Relaxed surfaces of In3Se (R-3m)

Miller indices refer to the conventional cell with roughly a = 4.0 Å, c = 24.5 Å. A slab's termination, or an adsorbate's site, needn't be the most stable one. Unless it was free, the lattice is the bulk crystal's, which may come from another functional.

A (10-14) slab (15 In and 5 Se atoms), relaxed in r2SCAN+rVV10:
20
Lattice="3.9433 0 0 0 8.9977 0 0 0 26.2597" pbc="T T F"
In 0 6.269 7.188
Se 1.972 8.378 7.221
In 1.972 3.909 7.363
In 0 1.456 7.48
In 1.972 7.79 9.99
In 0 5.396 10.079
Se 0 0.942 10.313
In 1.972 3.027 10.31
Se 1.972 2.771 13.13
In 0 4.928 13.061
In 1.972 7.269 13.13
In 0 0.613 13.199
In 1.972 2.514 15.95
Se 0 4.599 15.947
In 0 0.145 16.181
In 1.972 6.749 16.269
In 0 4.086 18.78
In 1.972 1.632 18.896
Se 1.972 6.161 19.039
In 0 8.269 19.071

A (10-17) slab (42 In and 14 Se atoms), relaxed in r2SCAN+rVV10:
56
Lattice="3.9433 0 0 0 22.2459 0 0 0 31.0186" pbc="T T F"
In 0 0.52 7.446
In 0 8.818 7.894
In 1.972 20.221 8.07
Se 1.972 6.66 8.332
Se 0 18.079 8.325
In 1.972 16.039 8.863
In 0 4.694 9.068
In 1.972 2.335 9.234
In 0 13.758 9.569
In 1.972 11.314 10.239
In 0 0.041 10.437
Se 0 9.143 10.839
Se 1.972 20.266 10.974
In 1.972 7.094 11.097
In 0 18.141 11.146
In 1.972 15.896 11.901
In 0 4.905 12.025
In 1.972 2.592 12.452
In 0 13.686 12.67
Se 1.972 11.645 13.138
Se 0 0.543 13.176
In 0 9.566 13.658
In 1.972 20.744 13.783
In 1.972 7.28 14.208
In 0 18.446 14.28
In 1.972 16.199 14.947
In 0 5.011 14.995
Se 1.972 3.001 15.509
Se 0 14.124 15.509
In 0 0.991 16.024
In 1.972 12.05 16.072
In 0 9.803 16.739
In 1.972 20.969 16.811
In 1.972 7.505 17.236
In 0 18.683 17.361
Se 0 5.459 17.842
Se 1.972 16.603 17.881
In 0 14.563 18.348
In 1.972 3.411 18.567
In 0 1.098 18.993
In 1.972 12.353 19.118
In 0 10.107 19.872
In 1.972 21.154 19.921
Se 1.972 7.982 20.044
Se 0 19.106 20.18
In 0 5.962 20.582
In 1.972 16.934 20.78
In 0 14.491 21.45
In 1.972 3.668 21.784
In 0 1.309 21.951
In 1.972 12.21 22.155
Se 0 10.17 22.694
Se 1.972 21.588 22.686
In 1.972 8.028 22.948
In 0 19.431 23.124
In 0 5.483 23.572

A (0001) slab (12 In and 4 Se atoms), relaxed in r2SCAN+rVV10 with the first 6 atoms held:
16
Lattice="3.9433 0 0 0 6.8301 0 0 0 29.8609" pbc="T T F"
In 0 0 12.854
In 1.972 3.415 12.854
In 0 2.277 14.93
In 1.972 5.692 14.93
Se 1.972 1.138 16.734
Se 0 4.553 16.734
In 0 0.087 7.29
Se 1.972 5.711 9.142
Se 0 2.287 9.206
In 1.972 1.163 10.713
In 0 4.561 10.752
In 1.972 3.431 18.532
In 0 6.819 18.472
In 1.972 6.19 20.662
In 1.972 2.083 21.297
In 0 4.207 21.473
